Cubic Pt3In8Ga from first principles

The starting structure is a guess, made by putting other elements into another crystal's structure, and relaxing or resizing it with learned potentials.

Our DFT code relaxed the cell in r2SCAN, with our DFT code's soft PAW datasets, plane waves to 500 eV, Gaussian smearing of 0.1 eV. A copy was also relaxed with PBEsol (our DFT code) and the machine-learned potential MACE-MPA-0.

Computing times, on virtual CPUs of a shared AMD EPYC server
Method | k-points | One run
r2SCAN (our DFT code) | 6×6×6 | 52 s on 1 CPU
r2SCAN (VASP) | 6×6×6 | not given
PBEsol (our DFT code) | 6×6×6 | 31 s on 1 CPU
MS-PBEl (VASP) | 6×6×6 | not given
r2SCAN+SOC (our DFT code) | 6×6×6 | 49 s on 2 CPUs
HSE06 (our DFT code) | 6×6×6 | 39 s on 12 CPUs
MACE-MPA-0 | n/a | under 1 s on 1 CPU
One run is the wall time to compute the 12-atom cell from scratch, at fixed geometry with those k-points, plus any analysis of its bands, orbitals and charges, which differs between methods.

The density of states is a broadened average over interpolated bands, and can be 20% or more from the value at the Fermi level itself.

The crystal is cubic (Pm-3m). Its primitive cell in POSCAR format:
Pt3In8Ga
1.0
6.4475 0 0
0 6.4475 0
0 0 6.4475
Ga In Pt
1 8 3
Direct
0 0 0
0.2545 0.2545 0.2545
0.7455 0.7455 0.7455
0.7455 0.2545 0.2545
0.2545 0.7455 0.7455
0.7455 0.7455 0.2545
0.2545 0.2545 0.7455
0.2545 0.7455 0.2545
0.7455 0.2545 0.7455
0 0.5 0.5
0.5 0 0.5
0.5 0.5 0

Property | Method and value
Formation energy (eV/atom) | r2SCAN gives −0.473, PBEsol gives −0.369, MACE-MPA-0 gives −0.375
Volume per atom (Å³) | r2SCAN gives 22.34, PBEsol gives 22.02, MACE-MPA-0 gives 23.12
Bulk modulus (GPa) | PBEsol gives 86, MACE-MPA-0 gives 67
Density of states within 0.4 eV of E_F (states/eV per atom) | r2SCAN gives 0.32, PBEsol gives 0.34
Highest phonon at Γ (cm⁻¹) | PBEsol gives 168, MACE-MPA-0 gives 152

It has no band gap in r2SCAN. It has none in HSE06 either.

At 0 K, PBEsol finds no imaginary vibration at the zone centre.